Relaxed surfaces of InCu6Ge (P-6m2)

Miller indices refer to the conventional cell with roughly a = 5.3 Å, c = 4.2 Å. A slab's termination, or an adsorbate's site, needn't be the most stable one. Unless it was free, the lattice is the bulk crystal's, which may come from another functional.

A (10-10) slab (18 Cu, 3 Ge and 3 In atoms), relaxed in r2SCAN+rVV10 with the first 8 atoms held:
24
Lattice="4.217 0 0 0 5.3274 0 0 0 26.643" pbc="T T F"
Ge 2.109 2.664 11.784
Cu 2.109 0 11.866
Cu 0 1.314 12.563
Cu 0 4.014 12.563
Cu 2.109 1.261 14.049
Cu 2.109 4.067 14.049
Cu 0 0 14.838
In 0 2.664 14.859
Ge 2.109 0 7.352
Cu 2.109 2.664 7.369
Cu 0 1.374 7.887
Cu 0 3.954 7.887
Cu 2.109 1.405 9.491
Cu 2.109 3.922 9.491
In 0 0 10.203
Cu 0 2.664 10.237
Ge 2.109 0 16.424
Cu 2.109 2.664 16.501
Cu 0 1.306 17.145
Cu 0 4.022 17.145
Cu 2.109 1.386 18.677
Cu 2.109 3.942 18.677
Cu 0 2.664 19.208
In 0 0 19.63

A (0001) slab (18 Cu, 3 Ge and 3 In atoms), relaxed in r2SCAN+rVV10 with the first 8 atoms held:
24
Lattice="5.3274 0 0 -2.6637 4.6136 0 0 0 24.8826" pbc="T T F"
Cu 1.403 0.81 11.387
Cu 3.924 0.81 11.387
Cu 2.664 2.994 11.387
Ge 0 3.076 11.387
In 0 0 13.496
Cu 2.664 0.021 13.496
Cu 1.35 2.296 13.496
Cu 3.977 2.296 13.496
Ge 0 3.076 7.123
Cu 1.378 0.796 7.161
Cu 3.949 0.796 7.161
Cu 2.664 3.022 7.161
In 0 0 9.267
Cu 2.664 0.009 9.272
Cu 1.34 2.302 9.272
Cu 3.988 2.302 9.272
Cu 1.378 0.796 15.625
Cu 3.949 0.796 15.625
Cu 2.664 3.022 15.625
Ge 0 3.076 15.587
Cu 2.664 0.001 17.64
Cu 1.333 2.306 17.64
Cu 3.995 2.306 17.64
In 0 0 18.044

A (11-20) slab (24 Cu, 4 Ge and 4 In atoms), relaxed in r2SCAN+rVV10:
32
Lattice="4.217 0 0 0 9.2273 0 0 0 24.9583" pbc="T T F"
Cu 0 2.527 7.545
Cu 2.109 3.828 7.525
In 0 9.212 8.266
Cu 2.109 1.585 8.536
Cu 0 4.735 8.503
Ge 2.109 6.062 8.624
Cu 0 6.973 9.774
Cu 2.109 8.384 9.761
Cu 2.109 3.705 9.94
Cu 0 2.263 9.966
Ge 2.109 1.439 11.147
Cu 0 9.16 11.077
In 0 4.66 11.174
Cu 2.109 6.223 11.154
Cu 2.109 8.394 12.335
Cu 0 6.969 12.437
Cu 0 2.355 12.522
Cu 2.109 3.78 12.623
In 0 0.046 13.784
Cu 2.109 1.61 13.804
Ge 2.109 6.052 13.811
Cu 0 4.546 13.882
Cu 0 6.877 14.992
Cu 2.109 8.319 15.018
Cu 0 2.359 15.184
Cu 2.109 3.77 15.197
Ge 2.109 1.448 16.334
Cu 2.109 6.198 16.422
Cu 0 0.121 16.455
In 0 4.598 16.693
Cu 0 7.141 17.414
Cu 2.109 8.441 17.434

A (21-30) slab (36 Cu, 6 Ge and 6 In atoms), relaxed in r2SCAN+rVV10 with the first 20 atoms held:
48
Lattice="4.217 0 0 0 14.0949 0 0 0 25.8678" pbc="T T F"
In 0 5.034 10.871
Cu 0 12.095 10.887
Cu 2.109 9.007 11.39
Ge 2.109 2.014 11.452
Cu 0 0.483 11.746
Cu 0 7.558 11.723
Cu 2.109 11.659 12.308
Cu 2.109 4.504 12.401
Cu 0 3.034 12.63
In 0 10.068 12.614
Cu 2.109 14.041 13.134
Ge 2.109 7.047 13.196
Cu 0 5.517 13.49
Cu 0 12.592 13.466
Cu 2.109 2.598 14.052
Cu 2.109 9.537 14.145
In 0 1.007 14.358
Cu 0 8.068 14.374
Cu 2.109 4.98 14.877
Ge 2.109 12.081 14.939
Cu 2.109 3.705 7.407
Cu 0 2.424 7.739
Ge 2.109 6.166 8.122
Cu 0 4.802 8.215
Cu 2.109 1.618 8.844
Cu 2.109 8.53 9.011
In 0 14.089 8.972
Cu 0 7.182 9.171
Cu 2.109 3.986 9.754
Ge 2.109 10.989 9.825
Cu 0 9.591 9.948
Cu 0 2.506 10.142
Cu 2.109 6.606 10.642
Cu 2.109 13.518 10.569
Cu 0 3.596 15.228
Cu 0 10.591 15.207
Cu 2.109 0.399 15.772
Cu 2.109 7.625 15.798
Cu 0 13.021 16.011
In 0 6.058 16.269
Ge 2.109 2.947 16.562
Cu 2.109 10.049 16.626
Cu 0 8.672 16.753
Cu 0 1.643 16.95
Cu 2.109 12.626 17.516
In 0 11.025 18.008
Cu 2.109 0.932 18.107
Cu 0 13.716 18.313
